Relaxed structures from a DFT study of SiMe3(NMe2) adsorbed on a free monolayer of WS2

They can include metastable forms and reference structures, such as a clean host or a free molecule. Learned potentials proposed many of the starting structures, and made any amorphous part.

A slab (C5H15NS32SiW16), relaxed in r2SCAN+rVV10 with the first atom held:
70
Lattice="12.6823 0 0 -6.3411 10.9832 0 0 0 24" pbc="T T F"
S 1.585 0.915 5
S 4.755 0.916 5.001
S 7.925 0.915 5.001
S 11.096 0.915 4.999
S -0.001 3.662 4.996
S 3.172 3.661 5
S 6.342 3.662 5.002
S 9.51 3.662 4.998
S -1.586 6.409 4.998
S 1.586 6.409 4.999
S 4.756 6.408 5.001
S 7.927 6.407 5.003
S -3.171 9.153 5.002
S 0 9.154 5.001
S 3.17 9.153 5.002
S 6.341 9.153 5.001
W -0.001 1.831 6.56
W 3.17 1.831 6.563
W 6.341 1.831 6.564
W 9.511 1.832 6.561
W -1.587 4.578 6.559
W 1.585 4.577 6.559
W 4.755 4.577 6.563
W 7.928 4.575 6.565
W -3.168 7.323 6.565
W -0.001 7.323 6.561
W 3.171 7.323 6.563
W 6.341 7.323 6.564
W -4.757 10.069 6.563
W -1.585 10.069 6.563
W 1.585 10.069 6.565
W 4.756 10.068 6.563
S 1.583 0.917 8.125
S 4.755 0.916 8.126
S 7.927 0.917 8.127
S 11.096 0.917 8.124
S -0.001 3.662 8.116
S 3.168 3.662 8.125
S 6.339 3.66 8.126
S 9.517 3.661 8.125
S -1.582 6.403 8.125
S 1.584 6.407 8.124
S 4.756 6.407 8.127
S 7.926 6.408 8.126
S -3.17 9.156 8.125
S -0.001 9.152 8.127
S 3.171 9.153 8.126
S 6.341 9.153 8.127
H 7.978 4.507 10.475
H -3.066 7.342 10.468
H -0.926 2.787 10.714
H 0.305 4.834 10.731
H 10.078 2.744 11.254
N -1.706 4.645 11.31
H -0.45 6.331 11.278
C -1.63 3.199 11.445
C -0.395 5.256 11.46
C 8.046 4.602 11.56
C -3.071 7.242 11.555
H 7.186 5.189 11.894
H -3.979 7.725 11.926
H -2.222 7.805 11.948
H 7.944 3.603 11.992
Si -3.054 5.449 12.079
H -1.288 2.876 12.442
H 0.043 5.098 12.46
C -2.909 5.367 13.948
H 9.792 4.333 14.301
H -1.997 5.855 14.301
H 8.929 5.864 14.434

A slab (C5H15NS32SiW16), relaxed in r2SCAN+rVV10 with the first atom held:
70
Lattice="12.6823 0 0 -6.3411 10.9832 0 0 0 24" pbc="T T F"
S 1.585 0.915 5
S 4.757 0.916 4.997
S 7.927 0.916 4.997
S 11.098 0.916 4.998
S 0.001 3.66 4.999
S 3.17 3.66 4.997
S 6.342 3.661 4.997
S 9.513 3.661 4.997
S -1.584 6.407 4.998
S 1.584 6.406 4.997
S 4.756 6.406 4.992
S 7.928 6.406 4.994
S -3.17 9.153 4.997
S 0.001 9.152 4.997
S 3.171 9.154 4.995
S 6.342 9.154 4.996
W 0 1.83 6.562
W 3.171 1.83 6.56
W 6.342 1.831 6.56
W 9.512 1.83 6.559
W -1.584 4.577 6.56
W 1.586 4.576 6.56
W 4.756 4.577 6.558
W 7.927 4.576 6.559
W -3.17 7.322 6.558
W 0.001 7.322 6.561
W 3.172 7.322 6.555
W 6.341 7.321 6.556
W -4.756 10.067 6.561
W -1.584 10.068 6.559
W 1.586 10.068 6.559
W 4.756 10.068 6.559
S 1.586 0.914 8.124
S 4.757 0.915 8.122
S 7.927 0.915 8.122
S 11.097 0.914 8.123
S 0.001 3.662 8.123
S 3.172 3.661 8.121
S 6.341 3.663 8.123
S 9.514 3.66 8.121
S -1.586 6.407 8.124
S 1.589 6.408 8.123
S 4.758 6.408 8.116
S 7.924 6.408 8.117
S 6.34 9.15 8.122
S -3.168 9.153 8.12
S 0.001 9.153 8.122
S 3.171 9.151 8.12
H 8.056 4.723 10.492
H -4.678 8.122 10.494
H 4.075 5.128 10.653
H 3.992 7.51 10.68
H 5.482 4.269 11.288
N 5.621 6.366 11.346
H 5.346 8.45 11.312
C 4.845 5.143 11.435
C 4.768 7.535 11.456
C 8.137 4.888 11.568
C 8.059 7.976 11.575
H 9.199 5 11.804
H -3.566 7.932 11.849
H 7.787 3.985 12.073
Si 7.191 6.408 12.103
H -5.045 8.863 12.053
H 4.325 5.033 12.401
H 4.251 7.6 12.427
C 7.061 6.404 13.974
H 6.549 5.509 14.337
H 6.507 7.273 14.338
H 8.049 6.427 14.441
